Relaxed surfaces of Cs2TeSe3 (P21/c)

Miller indices refer to the conventional cell with roughly a = 10.4 Å, b = 13.0 Å, c = 17.3 Å, beta = 124.4°. A slab's termination, or an adsorbate's site, needn't be the most stable one. Unless it was free, the lattice is the bulk crystal's, which may come from another functional.

A (011) slab (32 Cs, 48 Se and 16 Te atoms), relaxed in r2SCAN+rVV10 with the first 56 atoms held:
96
Lattice="10.3357 0 0 -0.4375 19.2719 0 0 0 37.2549" pbc="T T F"
Te 3.488 4.857 12.985
Cs 9.833 5.569 13.383
Se 3.647 18.986 13.503
Se 3.457 10.846 13.656
Se 6.878 15.282 14.007
Se 6.688 7.142 14.16
Cs 0.94 1.287 14.281
Te 7.285 1.999 14.679
Se 2.691 14.453 15.003
Te 1.898 12.084 15.172
Se 7.613 18.958 15.169
Se 2.695 4.46 15.327
Te 7.783 8.934 15.511
Se -0.1 8.474 15.605
Cs 9.905 16.253 15.627
Cs 3.52 8.112 15.923
Cs 5.89 12.411 15.92
Se 8.844 3.389 16.057
Cs 4.802 17.14 16.433
Cs 5.817 4.908 17.178
Se 2.664 11.373 17.428
Se 9.034 13.034 17.56
Te 2.834 1.36 17.781
Se 6.896 8.466 17.807
Se 1.509 18.301 18.027
Cs 0.585 5.625 18.139
Se 5.287 1.221 18.23
Cs 8.907 0.871 18.559
Cs 1.867 14.694 18.695
Se 5.486 14.344 19.025
Cs -0.147 9.94 19.116
Se 8.826 16.536 19.228
Se 3.877 7.1 19.448
Te 7.939 14.205 19.474
Se 1.739 2.531 19.694
Se 8.109 4.192 19.827
Cs 4.956 10.657 20.076
Cs 5.534 17.697 20.822
Se 1.929 12.176 21.198
Cs 4.884 3.154 21.335
Cs 7.253 7.453 21.332
Se 0.537 7.092 21.65
Cs 0.431 18.584 21.628
Te 2.99 6.631 21.744
Se 8.078 11.105 21.928
Te 8.875 3.481 22.083
Se 2.722 15.879 22.086
Se 8.082 1.113 22.252
Te 3.488 13.566 22.576
Cs 9.833 14.278 22.974
Se 4.085 8.423 23.094
Se 3.895 0.283 23.248
Se 7.316 4.719 23.599
Se 6.688 15.851 23.752
Cs 0.94 9.996 23.872
Te 7.285 10.709 24.27
Se 0.735 9.623 8.446
Te 1.948 11.771 8.375
Cs 8.036 11.736 8.805
Se 4.359 11.361 8.875
Cs 0.384 16.179 8.86
Se 3.578 17.399 9.923
Se 7.544 14.95 10.181
Se 0.983 13.041 10.34
Cs 4.708 1.657 10.601
Cs 5.372 9.002 11.335
Se 1.949 3.502 11.586
Cs 4.355 13.737 11.625
Cs 6.914 18.074 11.803
Cs 0.408 9.892 12.062
Se 0.186 17.557 12.123
Te 2.638 17.107 12.229
Se 7.991 2.407 12.324
Te 8.378 14.092 12.38
Se 2.704 7.168 12.527
Se 7.539 11.722 12.47
Se 8.069 8.397 24.728
Se 3.234 3.844 24.785
Te 2.395 1.473 24.875
Se 2.782 13.158 24.931
Te 7.698 17.73 25.026
Se -0.186 17.28 25.132
Cs 0.03 5.673 25.193
Cs 3.422 16.763 25.452
Cs 6.418 1.828 25.63
Se 8.824 12.063 25.669
Cs 5.401 6.564 25.92
Cs 6.066 13.908 26.654
Se 9.79 2.524 26.915
Se 3.229 0.615 27.074
Se 6.757 17.438 27.332
Se 6.415 4.204 28.38
Cs -0.384 18.658 28.395
Cs 2.737 3.829 28.45
Se 10.038 5.943 28.808
Te 8.825 3.794 28.88

A (100) slab (32 Cs, 48 Se and 16 Te atoms), relaxed in r2SCAN+rVV10 with the first 52 atoms held:
96
Lattice="12.9554 0 0 0 17.3648 0 0 0 34.1082" pbc="T T F"
Se 4.952 4.086 12.774
Se 11.43 4.287 12.842
Se 1.526 12.768 12.774
Se 8.003 12.969 12.842
Se 8.099 6.3 13.344
Se 11.334 14.983 13.344
Cs 4.666 0.679 13.832
Cs 1.812 9.361 13.832
Cs 1.781 4.951 14.345
Cs 4.697 13.634 14.345
Cs 11.848 0.984 14.477
Se 8.251 1.753 14.519
Cs 7.585 9.667 14.477
Se 11.182 10.436 14.519
Te 6.144 5.327 14.567
Te 0.334 14.01 14.567
Se 4.677 7.314 14.98
Se 1.801 15.996 14.98
Cs 9.95 4.879 16.042
Cs 9.483 13.561 16.042
Se 12.807 7.311 16.417
Se 6.626 15.993 16.417
Se 3.738 2.762 16.682
Se 2.74 11.444 16.682
Te 8.011 0.687 16.765
Te 11.422 9.37 16.765
Te 1.533 1.794 17.343
Te 4.944 10.476 17.343
Se 9.218 8.402 17.426
Se 10.215 17.084 17.426
Se 0.148 3.853 17.692
Se 6.329 12.535 17.692
Cs 3.005 6.285 18.066
Cs 3.472 14.967 18.066
Se 8.278 3.85 19.128
Se 11.155 12.532 19.128
Te 6.811 5.836 19.541
Te 12.622 14.519 19.541
Se 1.773 0.728 19.589
Cs 5.371 1.497 19.632
Se 4.705 9.41 19.589
Cs 1.107 10.18 19.632
Cs 11.175 6.212 19.763
Cs 8.259 14.895 19.763
Cs 11.144 1.802 20.276
Cs 8.289 10.485 20.276
Se 4.857 4.863 20.764
Se 1.621 13.546 20.764
Se 1.526 6.877 21.266
Se 8.003 7.078 21.335
Se 4.952 15.559 21.266
Se 11.43 15.76 21.335
Se 3.607 8.513 8.172
Se 2.871 17.195 8.172
Te 1.388 7.978 9.1
Te 5.089 16.661 9.1
Cs 3.217 3.391 9.203
Cs 3.261 12.073 9.203
Se 5.797 1.322 10.397
Se 0.68 10.004 10.397
Se 11.136 0.988 10.756
Se 8.297 9.671 10.756
Se 1.699 6.323 10.965
Se 4.778 15.006 10.965
Te 12.6 2.975 11.065
Te 6.833 11.657 11.065
Cs 5.26 7.435 11.197
Cs 1.217 16.117 11.197
Cs 8.361 3.417 11.288
Cs 11.073 12.1 11.288
Cs 11.208 7.725 12.042
Cs 8.225 16.407 12.042
Se 1.692 2.135 12.215
Se 4.785 10.817 12.215
Se 8.17 0.347 21.893
Se 11.263 9.029 21.893
Cs 1.747 3.439 22.067
Cs 4.731 12.121 22.067
Cs 4.595 7.747 22.821
Cs 1.883 16.429 22.821
Cs 7.695 3.729 22.911
Cs 11.738 12.411 22.911
Te 0.356 8.189 23.043
Te 6.122 16.871 23.043
Se 11.256 4.84 23.144
Se 8.177 13.523 23.144
Se 4.659 1.493 23.352
Se 1.819 10.176 23.352
Se 12.275 1.16 23.711
Se 7.158 9.842 23.711
Cs 9.739 7.773 24.905
Cs 9.695 16.455 24.905
Te 11.567 3.185 25.009
Te 7.866 11.868 25.009
Se 9.348 2.651 25.936
Se 10.085 11.333 25.936

A (11-3) slab (32 Cs, 48 Se and 16 Te atoms), relaxed in r2SCAN+rVV10 with the first 40 atoms held:
96
Lattice="16.5731 0 0 3.4089 21.8139 0 0 0 28.1625" pbc="T T F"
Te 18.34 18.045 11.835
Cs 15.932 0.908 12.202
Se 15.66 4.473 12.23
Se 13.809 20.659 12.263
Se 4.507 11.952 12.449
Se 7.422 17.386 12.477
Se 3.035 1.185 12.57
Cs 8.948 2.455 12.571
Se 12.598 2.067 12.715
Cs 17.699 13.836 12.749
Te 9.832 6.324 12.877
Se 12.237 6.991 12.9
Se 5.711 3.964 13.027
Cs 10.253 19.883 12.951
Cs 1.601 9.796 13.508
Cs 12.384 14.407 13.474
Se 3.177 16.819 13.474
Se 14.92 11.451 13.732
Se 8.489 8.152 13.923
Cs 5.158 19.838 13.961
Cs 2.205 4.609 14.202
Se 15.447 16.295 14.239
Se 9.016 12.996 14.431
Se 4.187 7.628 14.688
Cs 11.553 10.04 14.688
Cs 5.762 14.651 14.654
Se 18.226 20.483 15.135
Cs 13.683 4.564 15.212
Se 11.699 17.456 15.263
Te 14.105 18.122 15.285
Se 7.93 0.566 15.448
Cs 6.238 10.611 15.413
Cs 11.579 0.178 15.591
Se 0.92 1.447 15.592
Se 16.515 7.061 15.686
Se 2.856 12.494 15.713
Se 10.127 3.788 15.9
Se 8.276 19.974 15.933
Cs 4.595 1.725 15.96
Te 5.596 6.402 16.327
Cs 1.924 8.387 8.233
Cs 11.518 14.083 8.767
Se 5.174 9.88 9.09
Se 15.312 6.943 9.165
Se 10.81 1.41 9.292
Cs 12.077 8.417 9.682
Se 18.067 11.364 10.041
Te 3.932 11.837 10.005
Cs 12.689 4.395 10.098
Se 8.117 14.3 10.052
Se 17.735 16.329 10.15
Cs 7.087 20.297 10.128
Cs 4.793 15.888 10.373
Se 10.786 17.181 10.427
Se 6.377 0.872 10.495
Se 9.227 6.411 10.455
Se 14.742 13.842 10.538
Se 3.497 19.443 10.646
Cs 14.419 17.499 10.878
Te 12.063 0.254 11.045
Te 4.696 2.528 11.247
Se 11.711 11.53 11.31
Te 14.254 11.549 11.314
Se 2.055 6.88 11.381
Cs 7.992 10.921 11.404
Te 16.131 6.8 11.532
Cs 5.715 7.129 11.494
Te 9.187 15.794 11.747
Te 14.75 8.653 16.415
Te 7.806 17.647 16.63
Cs 18.221 17.318 16.669
Te 9.682 12.898 16.849
Cs 15.945 13.526 16.758
Se 5.308 17.567 16.782
Te 15.831 0.105 16.915
Se 12.226 12.917 16.853
Te 8.465 2.379 17.118
Cs 9.517 6.948 17.285
Se 3.866 5.004 17.516
Se 9.194 10.605 17.625
Se 14.151 1.761 17.667
Se 13.15 7.266 17.735
Se 14.709 18.035 17.707
Cs 2.57 8.559 17.789
Cs 16.849 4.15 18.034
Se 6.202 8.118 18.013
Se 15.82 10.147 18.11
Se 5.87 13.083 18.122
Cs 11.247 20.052 18.064
Te 3.431 12.61 18.157
Cs 11.86 16.03 18.481
Se 9.718 1.223 18.871
Se 8.624 17.503 18.998
Se 18.763 14.567 19.073
Cs 12.418 10.364 19.395
Cs 5.44 16.06 19.93

A (12-1) slab (32 Cs, 48 Se and 16 Te atoms), relaxed in r2SCAN+rVV10 with the first 34 atoms held:
96
Lattice="14.2742 0 0 0.6335 24.3874 0 0 0 28.4587" pbc="T T F"
Se 6.602 11.072 12.178
Te 9.613 23.624 12.184
Se 5.219 14.802 12.6
Se 12.42 16.687 12.64
Cs 2.383 9.662 12.776
Cs 9.05 15.303 12.868
Se 12.514 20.736 12.86
Te 13.223 12.676 12.965
Cs 2.071 21.196 13.194
Se 1.327 0.643 13.285
Cs 9.362 3.02 13.644
Cs 2.435 4.343 13.678
Se 5.983 4.219 13.789
Cs 6.445 7.756 13.822
Se 13.278 10.314 13.792
Se 10.1 6.534 13.919
Cs 9.731 10.269 13.952
Cs 5.81 17.859 14.507
Se 5.441 21.594 14.539
Cs 9.096 20.371 14.637
Se 2.263 17.813 14.667
Se 9.559 23.908 14.67
Cs 5.546 0.72 14.815
Cs 13.106 23.784 14.781
Se 13.58 3.097 15.174
Cs 13.47 6.932 15.265
Te 2.318 15.452 15.493
Se 3.027 7.392 15.599
Cs 6.491 12.824 15.59
Cs 13.158 18.466 15.683
Se 3.121 11.44 15.819
Se 10.323 13.325 15.859
Te 5.928 4.504 16.275
Se 8.94 17.056 16.28
Se 6.65 20.098 8.402
Cs 3.094 20.858 8.508
Se 1.963 8.918 9.001
Se 5.468 13.023 9.005
Cs 5.47 9.102 9.169
Cs 8.774 11.682 9.419
Cs 6.107 16.612 9.433
Cs 12.694 22.273 9.577
Se 1.538 23.871 9.598
Te 2.009 6.607 9.928
Se 14.58 19.065 10.101
Cs 6.451 3.796 10.317
Cs 12.999 9.67 10.263
Se 2.935 2.776 10.431
Se 10.078 4.603 10.419
Se 8.693 8.415 10.803
Te 6.52 20.193 10.866
Cs 13.541 2.908 11.092
Te 2.625 0.423 11.153
Se 4.143 6.553 11.234
Se 0.777 12.651 11.299
Te 12.382 18.786 11.295
Se 4.314 19.055 11.326
Se 6.977 0.441 11.389
Te 4.821 12.665 11.391
Se 10.977 0.567 11.513
Te 10.523 6.784 11.476
Cs 1.669 16.143 11.531
Se 11.148 12.664 11.554
Se 8.238 18.523 11.633
Se 0.197 6.598 11.66
Se 7.303 9.604 16.826
Se 1.07 21.529 16.799
Se 3.931 3.173 16.946
Cs 13.872 11.985 16.928
Se 4.394 15.463 16.905
Te 5.018 21.344 16.983
Se 7.931 3.299 17.069
Se 11.227 9.073 17.133
Te 10.72 15.463 17.067
Te 3.16 9.342 17.164
Se 0.49 15.477 17.16
Se 11.398 21.574 17.225
Te 12.283 3.318 17.305
Cs 1.367 0.832 17.367
Te 9.022 7.934 17.593
Se 6.848 19.713 17.655
Se 11.972 0.964 18.027
Se 5.463 23.525 18.04
Cs 9.09 24.332 18.142
Cs 2.542 18.457 18.196
Se 0.961 9.062 18.358
Te 13.533 21.52 18.531
Se 14.003 4.257 18.861
Cs 2.847 5.854 18.881
Cs 9.435 11.516 19.025
Cs 6.767 16.445 19.04
Cs 10.071 19.025 19.289
Se 10.073 15.105 19.453
Se 13.578 19.209 19.458
Cs 12.447 7.27 19.951
Se 8.892 8.03 20.057

A (001) slab (16 Cs, 24 Se and 8 Te atoms), relaxed in r2SCAN+rVV10 with the first 22 atoms held:
48
Lattice="10.3357 0 0 0 12.9554 0 0 0 30.8516" pbc="T T F"
Se 9.264 12.807 12.916
Cs 0.868 3.005 13.013
Cs 5.971 1.812 13.128
Se 3.895 4.857 13.383
Te 2.336 6.811 13.486
Cs 6.327 7.585 13.746
Cs 2.304 11.175 13.921
Se 9.471 9.218 14.388
Se 5.924 11.182 14.402
Te 8.377 11.422 14.806
Se 3.16 1.526 15.324
Se 3.102 8.003 15.528
Te 8.221 4.944 16.045
Se 0.338 4.705 16.449
Se 7.126 2.74 16.464
Cs 3.957 4.697 16.93
Cs 10.27 1.107 17.106
Te 3.926 0.334 17.366
Se 2.367 11.334 17.468
Cs 0.29 8.289 17.724
Cs 5.393 9.483 17.838
Se 7.333 6.329 17.935
Se 8.2 5.108 8.047
Te 2.907 1.435 8.985
Se 1.813 3.611 9.387
Cs 8.923 1.953 9.519
Se 5.337 1.601 9.573
Cs 4.937 5.335 9.838
Te 8.842 6.203 10.13
Se 7.246 8.155 10.277
Cs 5.254 11.038 10.694
Se 1.888 0.005 10.784
Cs 10.261 9.899 10.844
Se 3.103 8.284 11.615
Se 8.085 4.665 11.99
Se 8.513 11.142 18.862
Se 3.158 1.807 19.237
Cs 6.336 3.421 20.008
Se 4.374 6.483 20.067
Cs 1.007 4.56 20.158
Se 9.351 1.677 20.575
Te 7.756 12.68 20.721
Cs 1.324 11.813 21.014
Se 0.924 8.079 21.278
Cs 7.674 8.43 21.332
Se 4.449 10.089 21.465
Te 3.355 7.912 21.866
Se 8.397 11.586 22.804

A (10-1) slab (32 Cs, 48 Se and 16 Te atoms), relaxed in r2SCAN+rVV10:
96
Lattice="12.9554 0 0 0 14.2742 0 0 0 36.5611" pbc="T T F"
Se 10.929 2.581 8.369
Cs 3.519 8.079 8.437
Cs 1.396 1.608 8.6
Cs 7.412 2.231 8.691
Se 2.948 4.704 9.405
Se 7.922 13.12 9.411
Te 12.596 8.883 9.737
Cs 8.298 9.578 9.708
Se 11.547 11.12 10.03
Se 6.291 6.717 10.072
Se 4.453 0.62 10.237
Se 4.787 10.915 10.203
Te 11.101 3.295 10.73
Te 5.115 4.59 10.657
Se 11.021 7.23 10.698
Te 5.961 12.989 10.925
Se 1.607 8.917 11.296
Cs 1.706 12.495 11.319
Se 12.695 1.638 11.802
Se 8.927 2.806 11.88
Cs 1.041 5.494 12.448
Cs 9.878 13.502 12.442
Se 4.607 4.844 13.069
Cs 8.311 6.284 13.092
Cs 4.709 8.743 13.205
Se 8.272 10.102 13.256
Cs 2.98 1.456 13.546
Cs 11.846 9.433 13.675
Se 3.703 12.081 14.418
Se 0.074 13.525 14.55
Se 11.356 6.045 14.927
Te 6.809 2.043 14.991
Cs 11.136 2.469 15.025
Se 1.854 7.787 15.498
Te 1.504 11.71 15.541
Se 8.268 0.144 15.721
Te 8.015 10.465 15.716
Se 1.536 3.889 15.785
Se 7.984 4.064 15.833
Te 0.387 5.993 16.441
Se 4.847 1.944 16.547
Se 6.653 8.533 16.538
Cs 4.7 5.502 16.594
Se 10.216 10.056 16.816
Cs 5.389 12.862 17.532
Cs 11.117 13.426 17.871
Cs 9.49 6.408 17.969
Se 1.771 12.26 17.959
Se 11.184 2.965 18.602
Cs 3.466 8.817 18.592
Cs 1.838 1.799 18.69
Cs 7.566 2.363 19.029
Se 2.74 5.169 19.746
Se 6.303 6.691 20.023
Cs 8.255 9.723 19.967
Se 8.108 13.28 20.014
Te 12.568 9.231 20.12
Se 4.971 11.16 20.728
Se 4.688 0.806 20.84
Te 4.94 4.76 20.845
Se 11.419 11.335 20.777
Te 11.452 3.515 21.02
Se 11.102 7.438 21.064
Cs 1.82 12.755 21.536
Se 1.6 9.179 21.635
Te 6.146 13.182 21.57
Se 12.881 1.7 22.011
Se 9.253 3.143 22.143
Cs 1.109 5.791 22.886
Cs 9.976 13.768 23.015
Se 4.683 5.123 23.305
Cs 8.246 6.481 23.356
Cs 4.644 8.94 23.469
Se 8.348 10.381 23.492
Cs 3.078 1.722 24.119
Cs 11.915 9.73 24.113
Se 4.028 12.418 24.682
Se 0.261 13.586 24.759
Cs 11.25 2.73 25.242
Se 11.348 6.308 25.265
Te 6.995 2.236 25.637
Te 1.854 11.929 25.831
Se 1.934 7.994 25.863
Te 7.841 10.635 25.904
Se 8.502 0.331 26.324
Se 8.168 4.309 26.358
Se 1.409 4.105 26.531
Se 6.664 8.507 26.489
Te 0.359 6.341 26.824
Cs 4.658 5.647 26.853
Se 5.034 2.105 27.15
Se 10.007 10.52 27.156
Cs 5.543 12.994 27.87
Cs 11.559 13.617 27.961
Cs 9.436 7.146 28.124
Se 2.026 12.643 28.193

A (10-1) slab (48 Cs, 72 Se and 24 Te atoms), relaxed in r2SCAN+rVV10:
144
Lattice="12.9554 0 0 0 14.2742 0 0 0 46.8919" pbc="T T F"
Se 10.934 2.572 8.353
Cs 3.516 8.075 8.422
Cs 1.396 1.585 8.587
Cs 7.416 2.208 8.672
Se 2.948 4.691 9.374
Se 7.918 13.106 9.422
Te 12.594 8.89 9.729
Cs 8.292 9.574 9.72
Se 6.294 6.701 10.036
Se 11.542 11.122 10.043
Se 4.449 0.609 10.231
Se 4.777 10.909 10.22
Te 5.115 4.577 10.625
Te 11.104 3.281 10.716
Se 11.025 7.229 10.686
Te 5.955 12.983 10.933
Se 1.608 8.917 11.286
Cs 1.698 12.491 11.347
Se 12.695 1.624 11.79
Se 8.928 2.791 11.86
Cs 1.045 5.492 12.419
Cs 9.875 13.492 12.454
Se 4.609 4.84 13.036
Cs 8.313 6.266 13.052
Cs 4.705 8.745 13.218
Se 8.267 10.089 13.272
Cs 2.976 1.455 13.535
Cs 11.843 9.436 13.676
Se 3.676 12.062 14.458
Se 0.068 13.542 14.587
Se 11.358 6.044 14.882
Te 6.796 2.026 14.975
Cs 11.12 2.468 15.005
Se 1.845 7.794 15.501
Te 1.474 11.71 15.581
Se 8.252 0.133 15.724
Se 1.524 3.89 15.749
Te 8.01 10.488 15.727
Se 7.969 4.056 15.799
Te 0.376 5.989 16.417
Se 4.837 1.928 16.534
Cs 4.691 5.496 16.55
Se 6.644 8.57 16.576
Se 10.21 10.084 16.83
Cs 5.36 12.837 17.573
Cs 9.491 6.439 17.907
Cs 11.099 13.457 17.896
Se 1.745 12.25 18.003
Cs 1.795 1.797 18.644
Se 11.157 3.015 18.572
Cs 3.48 8.811 18.608
Cs 7.556 2.356 18.99
Se 2.745 5.155 19.699
Se 6.327 6.646 19.888
Cs 8.252 9.726 20.028
Se 8.089 13.262 20.022
Te 12.607 9.286 20.102
Se 4.662 0.777 20.749
Te 4.949 4.765 20.803
Se 4.941 11.147 20.848
Se 11.417 11.358 20.791
Te 11.397 3.516 21.005
Se 11.142 7.459 20.99
Se 1.622 9.236 21.639
Cs 1.767 12.786 21.608
Te 6.13 13.202 21.58
Se 12.802 1.674 21.958
Se 9.195 3.119 22.114
Cs 1.1 5.868 22.812
Cs 9.943 13.745 23.034
Se 4.702 5.21 23.247
Cs 8.291 6.508 23.17
Se 8.254 10.331 23.645
Cs 4.665 9.033 23.722
Cs 3.013 1.796 23.858
Cs 11.856 9.673 24.08
Se 3.76 12.422 24.778
Se 0.153 13.867 24.934
Te 6.825 2.339 25.312
Cs 11.188 2.756 25.284
Se 11.333 6.306 25.253
Se 1.813 8.083 25.902
Te 1.559 12.025 25.887
Se 8.014 4.394 26.044
Se 8.294 0.49 26.143
Se 1.538 4.183 26.101
Te 8.006 10.776 26.089
Te 0.349 6.255 26.79
Se 4.867 2.279 26.87
Cs 4.703 5.816 26.864
Se 6.629 8.895 27.004
Se 10.21 10.386 27.193
Cs 5.399 13.186 27.902
Cs 11.16 13.745 28.248
Cs 9.475 6.73 28.284
Se 1.799 12.527 28.32
Se 11.21 3.292 28.889
Cs 1.857 2.084 28.996
Cs 3.465 9.103 28.985
Cs 7.595 2.704 29.319
Se 2.745 5.458 30.062
Se 6.312 6.972 30.316
Cs 8.264 10.045 30.342
Se 8.119 13.614 30.358
Te 12.58 9.552 30.475
Se 4.986 11.485 31.093
Se 11.431 11.652 31.142
Se 4.703 1.134 31.168
Te 4.945 5.053 31.165
Te 11.482 3.831 31.311
Se 11.11 7.748 31.39
Cs 1.835 13.074 31.887
Te 6.16 13.515 31.917
Se 1.598 9.497 32.01
Se 12.888 2 32.305
Se 9.279 3.479 32.434
Cs 1.113 6.106 33.216
Cs 9.979 14.086 33.357
Se 4.688 5.453 33.62
Cs 8.25 6.797 33.674
Cs 4.643 9.275 33.84
Se 8.346 10.702 33.856
Cs 3.08 2.05 34.438
Cs 11.91 10.049 34.473
Se 4.028 12.751 35.032
Se 0.261 13.918 35.102
Cs 11.257 3.05 35.545
Se 11.348 6.624 35.606
Te 7.001 2.559 35.959
Se 1.931 8.312 36.206
Te 1.852 12.26 36.176
Te 7.84 10.965 36.267
Se 8.506 0.658 36.661
Se 8.179 4.633 36.672
Se 1.413 4.419 36.849
Se 6.661 8.84 36.856
Cs 4.663 5.967 37.172
Te 0.361 6.652 37.163
Se 5.038 2.436 37.47
Se 10.008 10.851 37.518
Cs 5.54 13.334 38.22
Cs 11.56 13.957 38.305
Cs 9.44 7.466 38.47
Se 2.022 12.969 38.539

A (122) slab (48 Cs, 72 Se and 24 Te atoms), relaxed in r2SCAN+rVV10 with the first 78 atoms held:
144
Lattice="21.6652 0 0 -1.697 24.3365 0 0 0 30.7375" pbc="T T F"
Se 12.476 14.328 12.355
Cs 6.265 24.029 12.633
Se -0.374 16.404 12.77
Cs 18.394 18.718 12.796
Se 8.969 10.66 12.91
Cs 17.667 11.593 12.894
Te 0.521 10.406 13.041
Cs 2.71 1.478 13.079
Cs 19.469 1.611 13.133
Se 14.009 10.733 13.209
Se 17.635 15.147 13.197
Se 15.844 0.517 13.313
Cs 2.528 14.37 13.274
Se 2.999 10.563 13.375
Se 18.357 22.256 13.467
Se 10.559 21.006 13.647
Se 5.949 8.362 13.739
Cs 6.42 4.555 13.84
Se 14.769 18.408 13.802
Se 12.978 3.778 13.917
Se 16.604 8.192 13.905
Cs 11.144 17.314 13.981
Cs 6.237 17.447 14.035
Te 8.427 8.519 14.073
Cs 12.946 7.332 14.22
Se -0.021 8.265 14.204
Cs 12.219 0.207 14.318
Se 9.322 2.522 14.344
Se -0.477 12.293 14.338
Se 8.634 14.652 14.477
Cs 0.986 19.232 14.481
Se 18.137 4.597 14.759
Cs 6.044 12.106 14.764
Te 8.465 20.617 14.949
Se 5.716 1.121 15.007
Te 0.596 4.309 15.106
Cs 11.194 12.29 15.301
Se 1.16 22.787 15.327
Te 14.862 23.449 15.258
Se 3.065 4.588 15.41
Cs 14.697 15.085 15.437
Te 11.029 3.926 15.48
Te 3.63 23.066 15.631
Se 0.207 1.917 15.73
Te 17.425 6.758 15.789
Cs 19.847 15.269 15.973
Se 7.754 22.778 15.978
Cs 3.24 8.143 16.256
Se 17.257 12.723 16.261
Se 18.266 0.517 16.394
Cs 15.369 2.831 16.42
Se 4.703 15.082 16.399
Se 4.247 19.11 16.533
Cs 12.945 20.043 16.517
Cs 19.654 9.928 16.703
Te 17.464 18.856 16.664
Cs 14.747 10.061 16.757
Se 9.287 19.183 16.832
Se 12.913 23.597 16.821
Se 11.122 8.967 16.936
Cs 19.471 22.82 16.897
Se 19.942 19.013 16.998
Se 15.332 6.369 17.091
Se 7.534 5.119 17.27
Se 11.744 2.521 17.425
Se 1.226 16.812 17.362
Se 8.256 12.228 17.54
Cs 1.698 13.005 17.463
Se 11.882 16.642 17.528
Cs 8.119 1.427 17.604
Cs 3.212 1.56 17.658
Te 3.705 16.969 17.697
Cs 8.224 15.782 17.844
Se 16.922 16.715 17.828
Cs 7.497 8.657 17.941
Se 4.6 10.971 17.967
Cs 19.626 3.346 18.105
Se 13.415 13.047 18.383
Cs 0.941 22.703 8.625
Se 3.368 19.916 8.722
Cs 5.667 17.152 9.584
Cs 0.454 17.768 9.557
Te 5.521 1.871 9.677
Se 18.833 16.419 9.704
Se 7.948 2.163 10.094
Se 15.404 12.592 10.126
Se 15.964 19.674 10.25
Cs 9.4 20.212 10.388
Se 19.766 24.244 10.37
Cs 15.151 16.1 10.61
Se 12.325 18.42 10.725
Cs 16.284 23.071 10.71
Se 4.376 3.74 10.854
Cs 6.137 10.502 10.91
Se 3.204 24.079 10.87
Cs 10.595 3.942 11.229
Te 3.639 20.187 11.184
Te 13.271 12.178 11.307
Se 8.751 16.859 11.258
Se -0.373 20.647 11.286
Se 5.955 14.105 11.632
Te 19.532 15.018 11.602
Se 6.093 20.35 11.607
Te 14.049 19.806 11.834
Te 8.453 14.507 12.008
Se 3.134 17.841 11.987
Cs 19.242 6.587 12.082
Cs 2.935 6.639 12.334
Te -1.192 22.786 12.273
Se 0.285 4.265 12.623
Se 9.427 6.67 12.785
Se 16.464 20.705 17.953
Se 3.94 23.11 18.115
Cs 1.291 20.736 18.403
Te 5.418 4.589 18.464
Te 17.438 12.868 18.729
Cs 6.649 20.788 18.656
Se 1.092 9.534 18.751
Te 11.842 7.569 18.903
Se 19.798 7.025 19.13
Te 6.358 12.357 19.135
Se 19.936 13.27 19.105
Te 12.619 15.197 19.43
Se 4.599 6.728 19.451
Se 17.139 10.516 19.479
Cs 15.296 23.433 19.509
Te 0.586 7.188 19.554
Cs 19.754 16.873 19.827
Se 1.022 3.296 19.868
Se -0.15 23.635 19.884
Cs 9.607 4.304 20.028
Se 13.566 8.955 20.013
Cs 10.74 11.275 20.127
Cs 16.491 7.163 20.35
Se 6.125 3.131 20.368
Se 9.927 7.701 20.488
Se 19.64 0.876 20.643
Se 10.487 14.783 20.611
Se 7.058 10.956 21.034
Te 0.402 1.167 21.061
Cs 3.772 9.607 21.18
Cs 20.224 10.223 21.153
Se 0.858 7.459 22.015
Cs 3.285 4.672 22.113
